Relaxed point defects in Cu2BeGeS4 (I-4)

Each is one defect in a periodic cell, named by the atoms that it adds and removes. Nearby atoms may have rearranged, and its site needn't be the most stable one. Unless it was free, the lattice is the bulk crystal's, which may come from another functional.

Be in place of one S atom (Be7Cu12Ge6S23, charge -3, atomic moments summing to 0.7 μB), loosely relaxed in r2SCAN+rVV10:
48
Lattice="2.5952 -7.7856 -5.0323 2.5952 7.7856 -5.0323 7.7856 -2.5952 5.0323" pbc="T T T"
Cu 4.869 -2.462 -7.501
Ge 7.809 -0.038 -7.522
Cu 5.213 2.531 -7.379
S 6.395 -1.292 -6.317
S 3.879 -3.992 -6.165
S 4.389 1.306 -5.588
Cu 7.754 -2.633 -5.096
Be 10.385 -0.045 -5.05
Be 5.197 -5.223 -5.02
Cu 2.585 2.678 -5.011
Cu 2.656 7.71 -5.024
Be 5.506 -0.206 -4.825
Cu 8.121 2.29 -4.835
Be 5.094 5.051 -4.844
Be 6.022 1.815 -4.414
S 9.02 -1.148 -4.01
S 6.419 -3.974 -3.898
S 11.459 -3.907 -3.944
S 3.968 -6.443 -3.773
S 4.07 -1.29 -3.792
S 3.724 4.118 -3.658
Cu 7.334 0.337 -3.3
Cu 7.876 -5.119 -2.612
Ge 5.156 2.603 -2.617
Ge 10.482 -2.262 -2.491
Cu 2.642 -0.03 -2.535
Ge 10.429 2.553 -2.489
Cu 7.788 5.15 -2.512
Ge 5.166 -2.746 -2.37
S 6.66 -1.279 -1.375
S 6.706 -6.593 -1.325
S 8.971 1.313 -1.342
S 9.071 -9.052 -1.208
S 9.042 -3.771 -1.236
S 1.456 -1.467 -1.19
S 3.812 1.387 -1.187
S 6.511 3.796 -1.209
S 3.785 -4.185 -0.603
Be 7.83 -2.547 -0.119
Cu 5.216 -0.074 -0.087
Be 7.793 2.573 -0.094
Cu 10.345 -5.124 0.055
S 6.596 1.307 1.144
S 6.661 -3.829 1.222
S 3.816 -1.374 1.184
S 9.026 -1.369 1.197
S 9.066 -6.624 1.274
Ge 7.8 -0.018 2.502

Be in place of one Ge atom (Be7Cu12Ge5S24, charge -2), relaxed in r2SCAN+rVV10:
48
Lattice="2.5952 -7.7856 -5.0323 2.5952 7.7856 -5.0323 7.7856 -2.5952 5.0323" pbc="T T T"
Cu 5.185 -0.007 -10.051
Cu 5.241 -2.635 -7.582
Ge 7.79 -0.026 -7.548
Cu 5.187 2.582 -7.542
S 3.955 -3.975 -6.232
S 6.429 -1.222 -6.223
S 3.941 1.222 -6.203
Be 5.241 -5.25 -5.102
Cu 7.831 -2.648 -5.085
Cu 2.607 -2.595 -5.024
Be 5.25 0.043 -4.98
Be 10.369 -0.01 -5.04
Cu 2.628 2.641 -4.972
Cu 7.734 2.555 -4.987
Be 5.141 5.145 -4.973
S 3.987 -6.435 -3.832
S 11.593 -3.971 -3.833
S 6.398 -3.949 -3.848
S 3.98 -1.235 -3.829
S 9.157 -1.248 -3.834
S 6.308 1.301 -3.765
S 4.076 3.888 -3.766
Cu 7.744 0.042 -2.554
Cu 7.793 -5.19 -2.536
Ge 5.183 -2.607 -2.516
Ge 10.406 -2.588 -2.524
Cu 2.63 0.045 -2.476
Be 5.191 2.593 -2.523
Ge 10.373 2.597 -2.5
Cu 7.748 5.136 -2.489
S 3.902 1.474 -1.274
S 6.486 3.711 -1.277
S 9.017 -9.01 -1.211
S 6.543 -6.567 -1.202
S 3.827 -3.813 -1.19
S 9.03 -3.807 -1.207
S 1.368 -1.379 -1.203
S 6.545 -1.38 -1.204
S 9.028 1.371 -1.197
Be 7.738 2.639 -0.073
Be 7.776 -2.596 -0.009
Cu 5.163 0.047 -0.042
S 8.994 -6.545 1.197
S 6.572 -3.853 1.185
S 8.994 -1.36 1.196
S 3.827 -1.347 1.187
S 6.58 1.349 1.183
Ge 7.79 0.006 2.51

Be in place of one Ge atom (Be7Cu12Ge5S24, charge -1, atomic moments summing to 0.9 μB), relaxed in r2SCAN+rVV10:
48
Lattice="2.5952 -7.7856 -5.0323 2.5952 7.7856 -5.0323 7.7856 -2.5952 5.0323" pbc="T T T"
Cu 5.226 -2.644 -7.592
Ge 7.787 -0.012 -7.545
Cu 5.188 2.583 -7.545
S 3.955 -3.978 -6.231
S 6.433 -1.232 -6.235
S 3.941 1.226 -6.206
Be 5.239 -5.25 -5.087
Cu 7.838 -2.647 -5.092
Cu 2.613 -2.596 -5.024
Cu 12.967 -2.6 -5.029
Be 5.248 0.039 -4.981
Be 10.371 -0.004 -5.041
Cu 2.623 2.639 -4.972
Cu 7.728 2.55 -4.992
Be 5.146 5.145 -4.972
S 6.407 -3.948 -3.852
S 3.981 -6.435 -3.836
S 11.592 -3.96 -3.834
S 3.982 -1.233 -3.829
S 9.159 -1.247 -3.84
S 6.315 1.303 -3.765
S 4.072 3.88 -3.767
Cu 7.75 0.045 -2.551
Cu 7.795 -5.194 -2.541
Ge 5.186 -2.61 -2.521
Ge 10.397 -2.588 -2.517
Cu 2.634 0.051 -2.477
Be 5.194 2.587 -2.5
Ge 10.383 2.6 -2.5
Cu 7.74 5.134 -2.499
S 3.902 1.468 -1.266
S 6.492 3.714 -1.276
S 9.012 -9.011 -1.216
S 6.544 -6.558 -1.202
S 3.832 -3.816 -1.192
S 9.029 -3.812 -1.206
S 1.371 -1.373 -1.201
S 6.543 -1.373 -1.206
S 9.028 1.375 -1.196
Be 7.741 2.641 -0.056
Be 7.777 -2.6 -0.002
Cu 5.156 0.033 -0.043
S 8.999 -6.543 1.195
S 6.567 -3.855 1.188
S 8.995 -1.361 1.201
S 3.819 -1.345 1.191
S 6.578 1.346 1.179
Ge 7.784 0.006 2.515

Ge in place of one S atom (Be6Cu12Ge7S23, charge -2), loosely relaxed in r2SCAN+rVV10:
48
Lattice="2.5952 -7.7856 -5.0323 2.5952 7.7856 -5.0323 7.7856 -2.5952 5.0323" pbc="T T T"
Cu 5.149 -2.643 -7.559
Ge 7.782 -0.017 -7.538
Cu 5.186 2.613 -7.513
S 6.395 -1.266 -6.296
S 3.907 -3.962 -6.213
S 4 1.196 -6.203
Be 5.147 -0.077 -5.097
Be 5.163 -5.184 -5.018
Cu 7.745 -2.581 -5.045
Be 10.357 -0.018 -5.035
Cu 2.652 2.609 -5.04
Be 5.195 5.13 -4.998
Cu 2.629 7.75 -5.026
Ge 6.561 1.123 -3.976
S 11.603 -3.988 -3.864
S 3.893 -1.205 -3.88
S 3.96 -6.431 -3.806
S 6.352 -3.905 -3.831
S 9.14 -1.246 -3.85
S 3.981 3.965 -3.797
Cu 7.775 -5.141 -2.562
Ge 10.415 -2.563 -2.556
Ge 5.304 2.487 -2.602
Ge 5.119 -2.532 -2.513
Cu 2.592 0.051 -2.5
Ge 10.376 2.597 -2.493
Cu 7.772 5.174 -2.496
Cu 7.83 -0.057 -2.436
S 6.601 -6.575 -1.251
S 9.042 -9.017 -1.185
S 9.015 -3.794 -1.233
S 1.408 -1.407 -1.202
S 6.535 -1.377 -1.158
S 3.779 1.444 -1.164
S 9.033 1.386 -1.167
S 6.521 3.833 -1.164
S 3.892 -3.854 -1.149
Cu 10.326 -5.196 0.013
Cu 5.32 -5.135 0.012
Be 7.817 -2.579 -0.017
Cu 5.149 0.038 -0.023
Be 7.772 2.623 -0.033
S 8.977 -6.566 1.218
S 6.639 -3.78 1.22
S 3.818 -1.357 1.198
S 9.014 -1.315 1.183
S 6.568 1.361 1.176
Ge 7.772 0.008 2.506

Ge in place of one S atom (Be6Cu12Ge7S23, charge -1, atomic moments summing to 0.6 μB), relaxed in r2SCAN+rVV10:
48
Lattice="2.5952 -7.7856 -5.0323 2.5952 7.7856 -5.0323 7.7856 -2.5952 5.0323" pbc="T T T"
Cu 5.143 -2.66 -7.596
Ge 7.771 -0.02 -7.542
Cu 5.171 2.608 -7.506
S 6.386 -1.285 -6.311
S 3.914 -3.961 -6.219
S 3.959 1.174 -6.216
Be 5.128 -0.112 -5.1
Be 5.153 -5.186 -5.016
Cu 7.738 -2.578 -5.044
Be 10.375 -0.015 -5.048
Cu 2.645 2.609 -5.043
Be 5.19 5.157 -4.998
Cu 2.62 7.767 -5.018
Ge 6.533 1.129 -3.975
S 11.591 -3.962 -3.854
S 9.162 -1.258 -3.867
S 3.953 -6.425 -3.799
S 6.372 -3.928 -3.83
S 3.908 -1.253 -3.831
S 3.998 3.946 -3.817
Ge 5.265 2.5 -2.552
Cu 7.792 -5.164 -2.549
Ge 5.161 -2.571 -2.516
Ge 10.392 -2.585 -2.545
Cu 2.588 0.047 -2.501
Cu 7.773 5.17 -2.496
Cu 7.928 -0.028 -2.433
S 9.042 -9.017 -1.193
S 6.592 -6.583 -1.249
S 3.874 -3.834 -1.158
S 9.016 -3.794 -1.216
S 1.395 -1.388 -1.195
S 6.539 -1.337 -1.21
S 3.777 1.431 -1.156
S 9.058 1.424 -1.155
S 6.516 3.841 -1.161
Cu 10.332 -5.202 0.015
Cu 5.326 -5.133 0.001
Be 7.814 -2.551 -0.024
Cu 5.15 0.026 -0.012
Be 7.759 2.637 -0.022
S 8.974 -6.56 1.217
S 6.635 -3.771 1.208
S 3.816 -1.355 1.204
S 9.015 -1.315 1.184
S 6.571 1.356 1.175
Ge 7.797 -5.168 2.528
Ge 7.776 0.007 2.51

Ge in place of one Cu atom (Be6Cu11Ge7S24, charge +3), loosely relaxed in r2SCAN+rVV10:
48
Lattice="2.5952 -7.7856 -5.0323 2.5952 7.7856 -5.0323 7.7856 -2.5952 5.0323" pbc="T T T"
Cu 5.182 -2.597 -7.544
Ge 7.849 -0.087 -7.452
S 3.934 -3.961 -6.248
S 6.409 -1.238 -6.215
S 3.936 1.239 -6.23
Be 5.213 -5.124 -5.111
Be 10.376 -0.08 -5.089
Cu 2.601 -2.586 -5.042
Cu 7.794 -2.604 -5.042
Cu 12.962 -2.578 -5.016
Be 5.257 -0.004 -4.988
Cu 7.789 2.585 -5.003
Be 5.105 5.204 -4.972
S 11.607 -3.968 -3.852
S 3.97 -1.227 -3.855
S 3.969 -6.443 -3.828
S 6.432 -3.979 -3.849
S 9.146 -1.229 -3.84
S 6.408 1.254 -3.81
S 3.954 3.934 -3.818
Ge 10.315 -2.661 -2.612
Ge 5.277 -2.546 -2.617
Ge 2.603 -5.189 -2.513
Cu 7.811 -5.215 -2.524
Cu 2.6 0.009 -2.534
Cu 7.767 -0.009 -2.5
Ge 5.179 2.599 -2.487
Cu 7.78 5.175 -2.519
Ge 10.325 2.669 -2.421
S 9.04 -9.017 -1.235
S 6.569 -6.557 -1.18
S 3.852 -3.822 -1.194
S 9.028 -3.818 -1.198
S 6.523 -1.385 -1.187
S 1.371 -1.34 -1.182
S 3.812 1.368 -1.195
S 9.012 1.362 -1.197
S 6.549 3.816 -1.203
Be 7.794 -2.589 -0.016
Cu 5.185 0.005 -0.002
Cu 10.372 0.002 -0.002
Be 7.762 2.582 -0.013
S 9.028 -6.53 1.199
S 6.58 -3.844 1.182
S 3.809 -1.351 1.182
S 9.01 -1.365 1.177
S 6.568 1.34 1.179
Ge 7.795 0.002 2.483

Ge in place of one Cu atom (Be6Cu11Ge7S24, charge +1), relaxed in r2SCAN+rVV10:
48
Lattice="2.5952 -7.7856 -5.0323 2.5952 7.7856 -5.0323 7.7856 -2.5952 5.0323" pbc="T T T"
Cu 5.187 -2.616 -7.552
Ge 5.153 2.53 -7.61
Ge 7.844 -0.07 -7.542
S 6.425 -1.233 -6.25
S 3.959 -3.981 -6.217
S 3.771 1.061 -6.055
Be 5.277 -5.179 -5.108
Be 10.324 -0.005 -5.059
Cu 2.647 -2.572 -5.026
Cu 7.799 -2.588 -5.043
Cu 12.928 -2.607 -5.022
Be 5.21 -0.058 -5.003
Be 5.171 5.23 -5.011
S 4.168 -6.591 -4.001
S 6.414 1.236 -3.868
S 6.435 -3.962 -3.842
S 11.587 -3.963 -3.824
S 4.001 -1.257 -3.801
S 9.158 -1.241 -3.824
S 3.988 3.951 -3.848
Cu 7.78 -5.227 -2.532
Ge 10.307 -2.663 -2.524
Ge 5.275 -2.57 -2.526
Cu 2.6 0.007 -2.529
Cu 7.79 0.027 -2.523
Ge 5.223 2.595 -2.54
Ge 10.308 2.686 -2.492
Cu 7.774 5.201 -2.476
S 9.009 -8.984 -1.171
S 6.52 -6.572 -1.216
S 8.981 -3.859 -1.193
S 1.35 -1.359 -1.207
S 6.589 -1.349 -1.197
S 3.882 1.37 -1.241
S 9.009 1.398 -1.207
S 6.548 3.809 -1.194
S 3.929 -3.714 -1.122
Cu 5.212 -5.199 0.014
Be 7.786 -2.59 0
Cu 5.215 -0.001 0.001
Cu 10.334 0.062 0.025
Be 7.769 2.589 0.001
S 8.843 -6.368 1.082
S 6.525 -3.781 1.201
S 3.857 -1.377 1.188
S 8.986 -1.35 1.215
S 6.581 1.343 1.206
Ge 7.781 -0.005 2.533

Ge in place of one Cu atom (Be6Cu11Ge7S24, charge +2, atomic moments summing to 0.7 μB), relaxed in r2SCAN+rVV10:
48
Lattice="2.5952 -7.7856 -5.0323 2.5952 7.7856 -5.0323 7.7856 -2.5952 5.0323" pbc="T T T"
Ge 5.186 2.578 -7.567
Cu 5.185 -2.608 -7.546
Ge 7.846 -0.075 -7.498
S 3.948 -3.974 -6.228
S 6.42 -1.235 -6.234
S 3.853 1.147 -6.15
Be 5.243 -5.158 -5.105
Be 10.348 -0.041 -5.076
Cu 2.621 -2.578 -5.035
Cu 7.799 -2.598 -5.042
Cu 12.946 -2.598 -5.023
Be 5.231 -0.033 -4.999
Cu 7.796 2.586 -5.01
Be 5.139 5.219 -4.99
S 4.072 -6.529 -3.914
S 6.429 -3.967 -3.846
S 11.595 -3.969 -3.837
S 3.984 -1.241 -3.831
S 9.151 -1.234 -3.833
S 6.407 1.245 -3.84
S 3.971 3.941 -3.835
Ge 10.314 -2.659 -2.572
Ge 5.272 -2.555 -2.57
Cu 7.794 -5.215 -2.531
Cu 2.601 0.008 -2.533
Cu 7.78 0.013 -2.513
Ge 5.199 2.596 -2.512
Ge 10.319 2.673 -2.459
Cu 7.777 5.181 -2.507
S 9.019 -9.005 -1.204
S 6.545 -6.563 -1.199
S 9.007 -3.835 -1.197
S 1.361 -1.352 -1.198
S 6.557 -1.364 -1.195
S 3.847 1.367 -1.215
S 9.013 1.38 -1.2
S 6.55 3.81 -1.2
S 3.906 -3.749 -1.144
Be 7.789 -2.589 -0.011
Cu 5.201 0.002 0.002
Cu 10.35 0.02 0.014
Be 7.766 2.584 -0.005
S 8.925 -6.444 1.136
S 6.558 -3.817 1.19
S 3.831 -1.363 1.186
S 8.992 -1.36 1.2
S 6.575 1.342 1.196
Ge 7.785 -0.001 2.514

Ge in place of one Be atom (Be5Cu12Ge7S24, charge +2), loosely relaxed in r2SCAN+rVV10:
48
Lattice="2.5952 -7.7856 -5.0323 2.5952 7.7856 -5.0323 7.7856 -2.5952 5.0323" pbc="T T T"
Cu 5.149 -2.626 -7.594
S 6.488 -1.31 -6.333
S 3.876 1.298 -6.309
S 3.945 -3.965 -6.231
Be 5.167 -5.192 -5.048
Cu 7.81 -2.614 -5.012
Ge 5.183 -0.014 -5.039
S 3.963 -6.438 -3.853
S 6.401 -3.956 -3.851
S 11.594 -3.948 -3.862
S 9.158 -1.229 -3.847
S 6.491 1.297 -3.751
S 3.979 3.939 -3.848
S 3.884 -1.311 -3.739
Ge 5.264 -7.736 -2.589
Cu 2.609 -5.176 -2.551
Ge 10.312 -2.659 -2.58
Cu 7.79 -5.192 -2.536
Cu 2.562 0.022 -2.473
Cu 7.818 -0.025 -2.473
Ge 5.246 -2.669 -2.447
Ge 5.147 2.655 -2.445
S 9.023 -9.003 -1.211
S 6.552 -6.561 -1.199
S 3.825 -3.84 -1.182
S 9.012 -3.823 -1.195
S 1.35 -1.383 -1.184
S 6.553 -1.376 -1.183
S 3.836 1.37 -1.179
S 9.029 1.382 -1.198
S 6.569 3.831 -1.194
Be 7.797 -7.793 -0.028
Cu 5.231 -5.171 0.006
Cu 10.352 -5.21 -0.005
Be 2.597 -2.591 -0.007
Be 7.792 -2.594 0.01
Cu 5.208 -0.002 0.013
Cu 10.353 0.021 0.029
Be 7.78 2.577 -0.004
S 8.987 -6.55 1.194
S 6.586 -3.83 1.207
S 3.831 -1.366 1.179
S 9 -1.359 1.207
S 6.575 1.353 1.197
Ge 7.791 -5.186 2.519
Cu 5.201 -2.593 2.508
Ge 7.781 0.001 2.517
Cu 7.772 -2.589 5.021

Ge in place of one Be atom (Be5Cu12Ge7S24, charge +1, atomic moments summing to 0.8 μB), loosely relaxed in r2SCAN+rVV10:
48
Lattice="2.5952 -7.7856 -5.0323 2.5952 7.7856 -5.0323 7.7856 -2.5952 5.0323" pbc="T T T"
Cu 5.135 -2.64 -7.631
S 6.549 -1.363 -6.435
S 3.801 1.364 -6.378
S 3.955 -3.97 -6.243
Be 5.183 -5.19 -5.049
Cu 7.775 -2.612 -5.02
Cu 12.952 -2.572 -5.03
Ge 5.179 -0.02 -5.031
S 3.988 -6.44 -3.859
S 11.572 -3.924 -3.854
S 9.115 -1.222 -3.88
S 3.996 3.918 -3.853
S 6.392 -3.951 -3.845
S 3.803 -1.401 -3.654
S 6.561 1.361 -3.665
Ge 5.276 -7.777 -2.605
Cu 2.622 -5.173 -2.572
Ge 10.297 -2.605 -2.585
Cu 7.792 -5.184 -2.536
Ge 10.389 2.595 -2.505
Ge 5.205 -2.679 -2.438
Cu 2.553 0.025 -2.437
Cu 7.837 -0.037 -2.445
Ge 5.195 2.662 -2.441
S 9.014 -8.993 -1.208
S 6.544 -6.56 -1.217
S 3.82 -3.877 -1.16
S 9.025 -3.816 -1.202
S 1.335 -1.392 -1.151
S 6.561 -1.404 -1.188
S 3.853 1.388 -1.182
S 9.03 1.399 -1.175
S 6.576 3.856 -1.165
Be 7.767 -7.786 -0.031
Cu 5.244 -5.17 0.016
Cu 10.348 -5.237 -0.024
Be 2.605 -2.609 -0.003
Be 7.804 -2.603 0.008
Cu 5.239 0.013 -0.012
Cu 10.336 0.02 0.044
Be 7.784 2.601 -0.001
S 3.869 -1.367 1.137
S 8.966 -6.555 1.182
S 6.601 -3.824 1.212
S 9.003 -1.366 1.221
S 6.585 1.363 1.197
Cu 5.2 -2.595 2.507
Ge 7.779 0.001 2.518

Be in place of one Cu atom (Be13Cu23Ge12S48, charge +1), relaxed in r2SCAN+rVV10:
96
Lattice="-7.7856 -7.7856 -5.0323 7.7856 -7.7856 -5.0323 5.1904 -5.1904 10.0646" pbc="T T T"
S 1.309 -14.296 -8.916
Cu -0.003 -12.986 -7.561
S -1.233 -14.328 -6.207
S -3.974 -11.562 -6.226
S 1.242 -11.605 -6.25
Be 5.216 -10.366 -5.063
Be 0.005 -15.563 -5.01
Cu 2.608 -12.952 -5.023
Be -5.201 -10.359 -5.004
Be 0.004 -10.386 -5.039
Be -7.78 -7.784 -5.031
Cu -2.582 -7.777 -5.025
S 6.485 -9.057 -3.888
S 3.974 -16.841 -3.805
S 1.23 -14.319 -3.828
S -1.213 -11.617 -3.836
S 4.012 -11.592 -3.841
S -3.967 -9.136 -3.831
S 1.217 -9.146 -3.834
S -1.208 -6.421 -3.827
S 3.966 -6.427 -3.832
Cu 2.597 -15.57 -2.512
Ge 0.005 -12.966 -2.515
Ge 5.198 -12.97 -2.515
Cu -2.589 -10.383 -2.519
Cu 2.608 -10.382 -2.527
Cu 7.791 -10.37 -2.526
Ge -5.199 -7.83 -2.498
Ge 0.002 -7.787 -2.517
Ge 5.206 -7.733 -2.502
Cu -2.602 -5.196 -2.519
Cu 2.599 -5.179 -2.507
S -1.334 -14.2 -1.198
S 3.838 -14.184 -1.2
S 1.366 -11.75 -1.207
S 6.555 -11.745 -1.209
S -1.356 -9.005 -1.2
S 3.871 -9.002 -1.229
S 9.017 -9.018 -1.176
S -3.862 -6.573 -1.211
S 1.364 -6.574 -1.205
S -1.357 -3.821 -1.206
S 3.922 -19.45 -1.145
Cu 0.027 -15.584 -0.004
Cu 5.199 -15.56 0.002
Be 2.595 -12.967 0.002
Be 7.797 -12.965 -0.001
Cu 0.015 -10.373 -0.002
Cu 5.195 -10.38 0
Be -2.609 -7.801 -0.002
Be 2.615 -7.788 -0.015
Cu -0.006 -5.206 -0.007
Cu 5.169 -5.171 0.01
S 3.815 -16.917 1.202
S 1.377 -14.212 1.209
S 6.576 -14.206 1.197
S -1.363 -11.748 1.174
S 3.817 -11.731 1.2
S 9.018 -11.736 1.214
S 1.398 -9.025 1.192
S 6.576 -9.026 1.208
S -1.392 -6.553 1.193
S 3.815 -6.547 1.2
S 1.372 -3.838 1.19
Ge 2.596 -15.556 2.525
Ge 7.784 -15.57 2.507
Cu -0.012 -12.98 2.522
Cu 5.199 -12.969 2.517
Cu 10.399 -12.968 2.531
Ge -2.539 -10.39 2.502
Ge 2.606 -10.376 2.517
Ge 7.795 -10.38 2.524
Cu 0.012 -7.785 2.502
Cu 5.199 -7.778 2.522
Ge 2.592 -5.196 2.509
S 9.142 -14.352 3.828
S 3.957 -14.348 3.834
S 1.243 -11.602 3.83
S 6.433 -11.582 3.843
S -1.232 -9.153 3.828
S 3.955 -9.158 3.834
S 9.177 -9.191 3.839
S 1.236 -6.405 3.828
S 3.951 -3.979 3.818
Cu 7.776 -12.98 5.028
Be -0.015 -10.394 5.001
Be 5.195 -10.363 5.044
Cu 2.574 -7.8 5.024
Be 5.193 -5.199 5.007
Cu 2.608 -2.608 5.033
Be 10.396 -10.398 5.062
S 1.19 -9.168 6.227
S 3.952 -6.423 6.21
S 6.413 -9.105 6.257
Ge 5.143 -7.772 7.534
S 6.466 -6.494 8.914

One Cu vacancy (Be12Cu23Ge12S48, charge -1), relaxed in r2SCAN+rVV10:
95
Lattice="-7.7856 -7.7856 -5.0323 7.7856 -7.7856 -5.0323 5.1904 -5.1904 10.0646" pbc="T T T"
S 1.351 -14.276 -8.927
Cu 0.024 -13.025 -7.588
S 1.248 -16.787 -6.248
S -3.944 -11.593 -6.224
S 1.232 -11.61 -6.249
Be -5.212 -10.356 -5.063
Cu -2.582 -12.984 -5.043
Cu 2.598 -12.975 -5.034
Be 0 -10.391 -5.044
Be 5.213 -10.36 -5.007
Cu -2.598 -7.785 -5.029
S 6.433 -9.087 -3.9
S 3.977 -16.815 -3.828
S 1.21 -14.333 -3.838
S -1.218 -11.622 -3.833
S 3.974 -11.622 -3.837
S -3.981 -9.143 -3.83
S 1.211 -9.147 -3.838
S -1.217 -6.429 -3.834
S 3.975 -6.428 -3.833
Cu 7.758 -10.341 -2.563
Ge -5.216 -7.752 -2.554
Ge 5.213 -7.82 -2.566
Cu 2.587 -15.576 -2.52
Ge 0 -12.976 -2.517
Ge 5.189 -12.97 -2.517
Cu -2.605 -10.382 -2.519
Cu 2.599 -10.381 -2.519
Ge -0.003 -7.786 -2.519
Cu -2.596 -5.186 -2.516
Cu 2.607 -5.185 -2.51
S -1.355 -14.185 -1.192
S 3.833 -14.192 -1.199
S 1.355 -11.759 -1.198
S 6.555 -11.751 -1.214
S -1.356 -9.004 -1.199
S 3.84 -8.999 -1.209
S -3.837 -6.574 -1.206
S 1.354 -6.569 -1.202
S 6.538 -6.585 -1.218
S -1.359 -3.806 -1.203
S 3.887 -19.411 -1.146
Cu 5.197 -15.57 0.004
Be 2.588 -12.982 0.004
Be 7.789 -12.969 -0.003
Cu -5.188 -10.377 -0.002
Cu -0.001 -10.378 0.009
Cu 5.186 -10.387 -0.006
Be -2.605 -7.79 -0.001
Be 2.605 -7.783 -0.01
Be 7.787 -7.791 -0.023
Cu -0.011 -5.192 -0.003
S 3.81 -16.93 1.196
S 1.369 -14.209 1.213
S 6.576 -14.212 1.199
S -1.387 -11.723 1.213
S 3.807 -11.737 1.198
S 9.006 -11.733 1.203
S 1.388 -9.019 1.195
S 6.571 -9.026 1.194
S -1.385 -6.55 1.202
S 3.815 -6.542 1.198
S 1.377 -3.834 1.194
Ge 2.594 -15.579 2.51
Ge 7.792 -15.572 2.521
Cu -0.04 -13 2.55
Cu 5.194 -12.975 2.515
Cu 10.408 -12.944 2.54
Ge 2.591 -10.381 2.521
Ge 7.788 -10.376 2.517
Cu 0.001 -7.79 2.516
Cu 5.2 -7.779 2.52
Ge 2.592 -5.181 2.512
Ge -2.629 -10.399 2.559
S 3.95 -14.357 3.829
S 9.143 -14.354 3.83
S 1.237 -11.597 3.831
S 6.426 -11.59 3.834
S -1.235 -9.169 3.833
S 3.953 -9.161 3.832
S 9.136 -9.163 3.838
S 1.241 -6.406 3.832
S 3.954 -3.978 3.837
Cu 7.781 -12.978 5.029
Be 5.193 -10.371 5.041
Be 10.401 -10.408 5
Cu 2.596 -7.785 5.036
Cu 7.784 -7.784 5.039
Be -0.026 -10.404 5.062
Be 5.188 -5.189 5.054
S 1.213 -9.141 6.228
S 6.405 -9.137 6.244
S 3.979 -6.438 6.244
Ge 5.221 -7.759 7.591
S 6.49 -6.542 8.924

Cu in place of one Be atom (Be11Cu25Ge12S48, charge -1), relaxed in r2SCAN+rVV10:
96
Lattice="-7.7856 -7.7856 -5.0323 7.7856 -7.7856 -5.0323 5.1904 -5.1904 10.0646" pbc="T T T"
S 1.39 -14.234 -8.859
Cu 0 -12.964 -7.583
S 1.237 -11.613 -6.235
Cu 2.61 -12.96 -5.024
Be -0.011 -10.414 -5.027
Be 5.202 -10.373 -5.017
Cu 2.58 -7.835 -5.039
Cu 7.782 -7.784 -5.024
S -3.943 -9.154 -3.877
S 3.933 -6.445 -3.872
S 3.964 -16.814 -3.82
S 1.297 -14.275 -3.752
S -1.213 -11.648 -3.824
S 3.988 -11.612 -3.828
S 1.206 -9.175 -3.825
S 6.401 -9.131 -3.823
S -1.225 -6.444 -3.812
Cu 7.784 -10.421 -2.556
Cu 2.614 -15.584 -2.467
Ge 0.048 -12.972 -2.495
Ge 5.189 -12.976 -2.509
Cu -2.602 -10.398 -2.527
Cu 2.604 -10.39 -2.504
Ge -5.181 -7.842 -2.523
Ge -0.007 -7.814 -2.51
Ge 5.181 -7.743 -2.518
Cu -2.612 -5.199 -2.505
Cu 2.582 -5.203 -2.525
S 9.084 -9.091 -1.272
S 6.481 -6.49 -1.266
S 3.83 -19.383 -1.19
S -1.342 -14.195 -1.196
S 3.849 -14.183 -1.17
S 6.548 -11.758 -1.203
S -1.372 -9.016 -1.19
S 3.845 -9 -1.201
S -3.85 -6.588 -1.196
S 1.353 -6.593 -1.204
S -1.366 -3.818 -1.195
S 3.814 -3.816 -1.214
S 1.356 -11.727 -1.147
Cu 5.208 -15.57 0.006
Be 2.585 -12.975 0.014
Be 7.788 -12.965 0.007
Cu -5.17 -10.395 0.001
Cu -0.005 -10.353 0.033
Cu 5.175 -10.408 -0.002
Be -2.612 -7.792 0.004
Be 2.61 -7.794 0.001
Cu 7.784 -7.787 0.006
Cu -0.009 -5.21 -0.014
Cu 5.157 -5.184 0.008
Be 2.597 -2.598 -0.013
S 3.795 -16.918 1.171
S 1.369 -14.222 1.203
S 6.576 -14.214 1.204
S 3.8 -11.753 1.214
S -1.389 -11.734 1.202
S 8.994 -11.73 1.209
S 1.386 -9.01 1.219
S -1.385 -6.554 1.2
S 3.821 -6.564 1.218
S 1.39 -3.866 1.168
S 6.485 -9.094 1.275
Ge 2.587 -15.582 2.512
Ge 7.78 -15.579 2.525
Cu -0.015 -12.982 2.511
Cu 5.19 -12.983 2.519
Cu 10.377 -12.971 2.521
Ge -2.605 -10.38 2.524
Ge 2.591 -10.388 2.523
Ge 7.729 -10.4 2.53
Cu -0.008 -7.783 2.525
Ge 2.599 -5.199 2.515
Cu 5.168 -7.805 2.572
S 3.96 -14.381 3.823
S 9.149 -14.37 3.833
S 1.237 -11.612 3.833
S -1.234 -9.177 3.843
S 9.119 -9.182 3.826
S 1.23 -6.403 3.838
S 3.961 -3.996 3.832
S 6.409 -11.639 3.875
S 3.922 -9.19 3.873
Cu 2.622 -12.976 5.013
Be -0.001 -10.404 5.042
Be 10.351 -10.386 5.025
Cu 2.576 -7.784 5.037
Cu 7.785 -7.795 5.033
Be 5.2 -5.207 5.027
Be 5.181 -10.404 5.05
S 1.209 -9.148 6.236
S 6.394 -9.144 6.233
S 3.967 -6.43 6.233
Ge 5.178 -7.791 7.55
S 6.532 -6.573 8.864
